Relaxed crystal structures

NiPo (P63/mmc), relaxed in r2SCAN:
{"group": "P6_3/mmc", "cell": {"a": 4.171, "c": 5.358}, "sites": [["Ni", "2a", 0, 0, 0], ["Po", "2c", "1/3", "2/3", 0.25]]}

CrNi (P4/mmm), relaxed in r2SCAN:
{"group": "P4/mmm", "cell": {"a": 2.516, "c": 3.679}, "sites": [["Ni", "1a", 0, 0, 0], ["Cr", "1d", 0.5, 0.5, 0.5]]}

NiI (P-3m1), relaxed in r2SCAN:
{"group": "P-3m1", "cell": {"a": 3.963, "c": 7.512}, "sites": [["Ni", "2d", "1/3", "2/3", 0.9071], ["I", "2d", "1/3", "2/3", 0.2522]]}
